Relaxed structures: P42/mnm MnO2(110) on P63/mmc MoS2(0001)

2 cells of MnO2(110) on 4 of MoS2(0001), with [001] along [1-100]; the film is strained by +2.5% and −4.0% in the plane and +1.6% along its normal. The learned potential PET-MAD placed the film on the substrate, for up to three pairs of terminations. DFT then relaxed up to 6 Å on each side of the interface, with the rest of the substrate held and the rest of the film rigid, and the same atoms of each slab alone.

The interface (28 Mn, 16 Mo, 56 O and 32 S atoms), relaxed in r2SCAN+rVV10:
132
Lattice="0 5.4989 0 -6.3495 0 0 0 0 60.48" pbc="T T F"
S -4.763 0.918 7.454
S -1.589 0.918 7.454
S -3.176 3.667 7.454
S -0.001 3.667 7.454
Mo -3.177 1.833 9.01
Mo -0.002 1.833 9.01
Mo -4.764 4.583 9.01
Mo -1.59 4.583 9.01
S -4.764 0.918 10.565
S -1.589 0.918 10.565
S -3.177 3.668 10.565
S -0.002 3.668 10.565
S -3.175 1.833 13.615
S 0 1.833 13.615
S -4.762 4.582 13.615
S -1.587 4.582 13.615
Mo -4.762 0.916 15.171
Mo -1.587 0.916 15.171
Mo -3.175 3.666 15.171
Mo 0 3.666 15.171
S -3.175 1.833 16.726
S 0 1.833 16.726
S -4.762 4.582 16.726
S -1.587 4.582 16.726
S -4.762 0.916 19.816
S -1.587 0.916 19.816
S -3.175 3.666 19.816
S 0 3.666 19.816
Mo -3.175 1.833 21.372
Mo 0 1.833 21.372
Mo -4.762 4.582 21.372
Mo -1.587 4.582 21.372
S -4.762 0.916 22.928
S -1.587 0.916 22.928
S -3.175 3.666 22.928
S 0 3.666 22.928
S -3.175 0.005 25.974
S 0 0.005 25.981
S -4.76 2.755 25.98
S -1.585 2.755 25.975
Mo -6.349 1.839 27.526
Mo -3.17 1.837 27.526
Mo -4.76 4.588 27.526
Mo -1.59 4.586 27.526
S -3.176 0.006 29.074
S -0.002 0.004 29.089
S -4.757 2.754 29.088
S -1.583 2.756 29.076
O -2.428 1.34 31.605
O -2.433 4.089 31.605
O -4.39 2.714 32.689
O -0.47 2.715 32.676
O -4.392 5.465 32.675
O -0.472 5.463 32.69
Mn -2.431 2.715 32.768
Mn -2.43 5.464 32.768
Mn -5.606 1.34 32.933
Mn -5.605 4.089 32.933
O -2.43 1.34 34.082
O -2.431 4.089 34.081
O -5.606 1.34 34.715
O -5.605 4.089 34.715
Mn -2.431 1.34 35.931
Mn -2.431 4.09 35.931
Mn -5.605 2.714 35.983
O -3.695 2.715 35.966
O -1.166 2.715 35.965
Mn -5.606 5.464 35.983
O -3.695 5.464 35.966
O -1.167 5.464 35.965
O -5.606 1.34 37.178
O -5.606 4.089 37.178
O -2.429 1.34 37.874
O -2.429 4.089 37.874
Mn -5.605 1.339 39.1
O -4.374 2.726 39.097
Mn -2.43 2.715 39.1
O -0.485 2.703 39.099
Mn -5.605 4.088 39.1
O -4.374 5.476 39.097
Mn -2.43 5.464 39.1
O -0.485 5.452 39.099
O -2.431 1.34 40.325
O -2.431 4.089 40.325
O -5.604 1.34 41.02
O -5.604 4.089 41.02
Mn -2.43 1.339 42.246
Mn -5.604 2.715 42.246
O -3.66 2.703 42.245
O -1.199 2.726 42.243
Mn -2.43 4.088 42.246
Mn -5.604 5.464 42.246
O -3.66 5.452 42.245
O -1.199 5.476 42.243
O -5.606 1.34 43.471
O -5.606 4.089 43.471
O -2.429 1.34 44.166
O -2.429 4.089 44.166
Mn -5.605 1.339 45.392
O -4.374 2.726 45.389
Mn -2.43 2.715 45.392
O -0.485 2.703 45.392
Mn -5.605 4.088 45.392
O -4.374 5.476 45.389
Mn -2.43 5.464 45.392
O -0.485 5.452 45.392
O -2.431 1.34 46.617
O -2.431 4.089 46.617
O -5.604 1.34 47.313
O -5.604 4.089 47.313
Mn -5.606 2.714 48.494
O -1.187 2.713 48.549
Mn -5.606 5.463 48.494
O -1.187 5.463 48.549
Mn -2.431 1.338 48.611
O -3.675 2.713 48.551
Mn -2.431 4.088 48.611
O -3.675 5.463 48.551
O -5.607 1.339 49.743
O -5.607 4.089 49.743
O -2.429 1.337 50.507
O -2.429 4.087 50.507
Mn -5.605 1.338 51.557
Mn -5.605 4.087 51.557
O -4.433 2.714 51.848
O -4.434 5.463 51.848
Mn -2.429 2.713 51.862
O -0.426 2.713 51.851
Mn -2.429 5.462 51.862
O -0.426 5.463 51.851
O -2.432 1.339 52.974
O -2.432 4.088 52.974

The strained slab of P42/mnm MnO2(110) alone (28 Mn and 56 O atoms), relaxed in r2SCAN+rVV10:
84
Lattice="0 5.4989 0 -6.3495 0 0 0 0 34.56" pbc="T T F"
O -2.431 1.339 6.646
O -2.431 4.088 6.646
O -4.394 2.714 7.72
O -0.469 2.714 7.721
O -4.394 5.463 7.72
O -0.469 5.463 7.721
Mn -2.432 2.714 7.792
Mn -2.432 5.463 7.792
Mn -5.606 1.339 7.966
Mn -5.606 4.088 7.966
O -2.431 1.339 9.114
O -2.431 4.088 9.114
O -5.605 1.339 9.745
O -5.605 4.089 9.745
Mn -2.43 1.34 10.957
Mn -5.605 2.714 11.015
O -3.695 2.714 10.997
O -1.165 2.715 10.995
Mn -2.43 4.089 10.957
Mn -5.605 5.464 11.015
O -3.695 5.464 10.997
O -1.165 5.464 10.995
O -5.605 1.34 12.213
O -5.605 4.089 12.213
O -2.429 1.34 12.909
O -2.429 4.089 12.909
Mn -5.604 1.339 14.134
O -4.373 2.726 14.131
Mn -2.429 2.714 14.134
O -0.485 2.703 14.134
Mn -5.604 4.088 14.134
O -4.373 5.475 14.131
Mn -2.429 5.464 14.134
O -0.485 5.452 14.134
O -2.43 1.34 15.359
O -2.43 4.089 15.359
O -5.603 1.34 16.055
O -5.603 4.089 16.055
Mn -2.429 1.339 17.281
Mn -5.604 2.714 17.281
O -3.659 2.703 17.28
O -1.198 2.726 17.277
Mn -2.429 4.088 17.281
Mn -5.604 5.464 17.281
O -3.659 5.452 17.28
O -1.198 5.475 17.277
O -5.605 1.34 18.506
O -5.605 4.089 18.506
O -2.429 1.34 19.201
O -2.429 4.089 19.201
Mn -5.604 1.339 20.427
O -4.373 2.726 20.424
Mn -2.429 2.714 20.427
O -0.485 2.703 20.426
Mn -5.604 4.088 20.427
O -4.373 5.475 20.424
Mn -2.429 5.464 20.427
O -0.485 5.452 20.426
O -2.43 1.34 21.652
O -2.43 4.089 21.652
O -5.603 1.34 22.347
O -5.603 4.089 22.347
Mn -5.605 2.714 23.528
Mn -5.605 5.463 23.528
Mn -2.43 1.338 23.646
O -3.675 2.713 23.586
O -1.186 2.713 23.584
Mn -2.43 4.088 23.646
O -3.675 5.462 23.586
O -1.186 5.463 23.584
O -5.606 1.339 24.778
O -5.606 4.088 24.778
O -2.429 1.337 25.542
O -2.429 4.087 25.542
Mn -5.604 1.338 26.592
Mn -5.604 4.087 26.592
O -4.433 2.713 26.883
Mn -2.429 2.713 26.896
O -0.425 2.713 26.885
O -4.433 5.463 26.883
Mn -2.429 5.462 26.896
O -0.425 5.463 26.885
O -2.431 1.338 28.009
O -2.431 4.088 28.009
